Relaxed crystal structures

Ta2VO6 (P42/mnm), relaxed in r2SCAN+U+rVV10:
{"group": "P4_2/mnm", "cell": {"a": 4.764, "c": 9.133}, "sites": [["V", "2a", 0, 0, 0], ["Ta", "4e", 0, 0, 0.3307], ["O", "4f", 0.3123, 0.3123, 0], ["O", "8j", 0.2952, 0.2952, 0.3238]]}

Nb2VO6 (P42/mnm), relaxed in r2SCAN+U+rVV10:
{"group": "P4_2/mnm", "cell": {"a": 4.764, "c": 9.082}, "sites": [["V", "2a", 0, 0, 0], ["Nb", "4e", 0, 0, 0.3302], ["O", "4f", 0.3103, 0.3103, 0], ["O", "8j", 0.2967, 0.2967, 0.3266]]}

VWO4 (Pc), relaxed in r2SCAN+U+rVV10:
{"group": "Pc", "cell": {"a": 4.592, "b": 5.517, "c": 5.102, "beta": 90.1}, "sites": [["V", "2a", 0, 0.1529, 0], ["W", "2a", 0.4948, 0.3341, 0.503], ["O", "2a", 0.2187, 0.1185, 0.3327], ["O", "2a", 0.2635, 0.3897, 0.8247], ["O", "2a", 0.7056, 0.3696, 0.1568], ["O", "2a", 0.7611, 0.1314, 0.6537]]}

V2WO6 (P42/mnm), relaxed in r2SCAN+U+rVV10:
{"group": "P4_2/mnm", "cell": {"a": 4.615, "c": 8.944}, "sites": [["W", "2a", 0, 0, 0], ["V", "4e", 0, 0, 0.3344], ["O", "4f", 0.2925, 0.2925, 0], ["O", "8j", 0.3021, 0.3021, 0.3406]]}

TaVO4 (I41md), relaxed in r2SCAN+U+rVV10:
{"group": "I4_1md", "cell": {"a": 6.597, "c": 6.079}, "sites": [["V", "4a", 0, 0, 0], ["Ta", "4a", 0, 0, 0.5118], ["O", "8b", 0, 0.2988, 0.993], ["O", "8b", 0, 0.3021, 0.5061]]}

NbVO4 (I41md), relaxed in r2SCAN+U+rVV10:
{"group": "I4_1md", "cell": {"a": 6.607, "c": 6.057}, "sites": [["V", "4a", 0, 0, 0], ["Nb", "4a", 0, 0, 0.5125], ["O", "8b", 0, 0.298, 0.9918], ["O", "8b", 0, 0.3018, 0.5021]]}

TaV3O6 (R3), relaxed in r2SCAN+U+rVV10:
{"group": "R3", "cell": {"a": 5.132, "c": 14.11}, "sites": [["Ta", "3a", 0, 0, 0], ["V", "3a", 0, 0, 0.4984], ["V", "3a", 0, 0, 0.3073], ["V", "3a", 0, 0, 0.8066], ["O", "9b", 0.0302, 0.3443, 0.0688], ["O", "9b", 0.6458, 0.9723, 0.5734]]}

Cr3VO6 (R3), relaxed in r2SCAN+U+rVV10:
{"group": "R3", "cell": {"a": 4.971, "c": 13.675}, "sites": [["Cr", "3a", 0, 0, 0], ["Cr", "3a", 0, 0, 0.4992], ["V", "3a", 0, 0, 0.301], ["Cr", "3a", 0, 0, 0.8044], ["O", "9b", 0.0271, 0.3599, 0.069], ["O", "9b", 0.6403, 0.969, 0.5683]]}

Cr3VO6 (R-3), relaxed in r2SCAN+U+rVV10:
{"group": "R-3", "cell": {"a": 4.968, "c": 27.37}, "sites": [["Cr", "6c", 0, 0, 0.077], ["Cr", "6c", 0, 0, 0.1736], ["V", "6c", 0, 0, 0.3247], ["Cr", "6c", 0, 0, 0.4242], ["O", "18f", 0.6934, 0.0002, 0.1253], ["O", "18f", 0.306, 0.0012, 0.3759]]}

Cr3VO6 (R32), relaxed in r2SCAN+U+rVV10:
{"group": "R32", "cell": {"a": 4.971, "c": 27.35}, "sites": [["V", "6c", 0, 0, 0.0507], ["Cr", "6c", 0, 0, 0.2013], ["Cr", "6c", 0, 0, 0.299], ["Cr", "6c", 0, 0, 0.4517], ["O", "9d", 0.6936, 0, 0], ["O", "9e", 0.6932, 0, 0.5], ["O", "18f", 0.3026, -0.0043, 0.2495]]}
